Relaxed crystal structures

Sc6Te2Se (C2/m), relaxed in r2SCAN:
{"group": "C2/m", "cell": {"a": 11.52, "b": 3.858, "c": 9.245, "beta": 93.31}, "sites": [["Sc", "4i", 0.0482, 0, 0.2867], ["Sc", "4i", 0.3565, 0, 0.0603], ["Sc", "4i", 0.3627, 0, 0.4556], ["Te", "4i", 0.2533, 0, 0.747], ["Se", "2a", 0, 0, 0]]}

K3Tl4Te4 (Immm), relaxed in r2SCAN:
{"group": "Immm", "cell": {"a": 4.857, "b": 10.281, "c": 16.695}, "sites": [["K", "2a", 0, 0, 0], ["K", "4j", 0.5, 0, 0.3927], ["Tl", "8l", 0, 0.302, 0.3228], ["Te", "4h", 0, 0.2274, 0.5], ["Te", "4i", 0, 0, 0.2214]]}

K3Tl4Te4 (Immm), relaxed in PBEsol:
{"group": "Immm", "cell": {"a": 4.77, "b": 10.087, "c": 16.441}, "sites": [["K", "2a", 0, 0, 0], ["K", "4j", 0.5, 0, 0.3926], ["Tl", "8l", 0, 0.3007, 0.322], ["Te", "4h", 0, 0.2268, 0.5], ["Te", "4i", 0, 0, 0.2218]]}

Y2ScTe4 (C2/m), relaxed in r2SCAN:
{"group": "C2/m", "cell": {"a": 15.699, "b": 4.312, "c": 7.584, "beta": 118.46}, "sites": [["Y", "4i", 0.2584, 0, 0.2731], ["Sc", "2a", 0, 0, 0], ["Te", "4i", 0.1145, 0, 0.4396], ["Te", "4i", 0.3753, 0, 0.0342]]}

Y2ScTe4 (C2/m), relaxed in r2SCAN:
{"group": "C2/m", "cell": {"a": 14.079, "b": 4.287, "c": 7.475, "beta": 101.46}, "sites": [["Y", "4i", 0.2478, 0, 0.746], ["Sc", "2a", 0, 0, 0], ["Te", "4i", 0.1205, 0, 0.3658], ["Te", "4i", 0.3832, 0, 0.1279]]}

TlHo5Te4 (I4/m), relaxed in r2SCAN:
{"group": "I4/m", "cell": {"a": 9.717, "c": 6.118}, "sites": [["Tl", "2a", 0, 0, 0], ["Ho", "2b", 0, 0, 0.5], ["Ho", "8h", 0.0983, 0.2888, 0], ["Te", "8h", 0.197, 0.5953, 0]]}

BiSc3Te2 (Immm), relaxed in r2SCAN:
{"group": "Immm", "cell": {"a": 4.19, "b": 5.927, "c": 12.581}, "sites": [["Bi", "2a", 0, 0, 0], ["Sc", "2d", 0.5, 0, 0.5], ["Sc", "4j", 0.5, 0, 0.1664], ["Te", "4i", 0, 0, 0.3333]]}

BiSc3Te2 (R-3m), relaxed in r2SCAN:
{"group": "R-3m", "cell": {"a": 4.213, "c": 30.74}, "sites": [["Bi", "3a", 0, 0, 0], ["Sc", "3b", 0, 0, 0.5], ["Sc", "6c", 0, 0, 0.3882], ["Te", "6c", 0, 0, 0.2219]]}
